Relaxed crystal structures

Pr2AlTe (Cmcm), relaxed in r2SCAN:
{"group": "Cmcm", "cell": {"a": 4.631, "b": 24.413, "c": 4.384}, "sites": [["Pr", "4c", 0, 0.0629, 0.25], ["Pr", "4c", 0, 0.3262, 0.25], ["Al", "4c", 0, 0.465, 0.25], ["Te", "4c", 0, 0.1928, 0.25]]}

FeSi (P213), relaxed in r2SCANh:
{"group": "P2_13", "cell": {"a": 4.465}, "sites": [["Fe", "4a", 0.1103, 0.1103, 0.1103], ["Si", "4a", 0.4042, 0.4042, 0.4042]]}
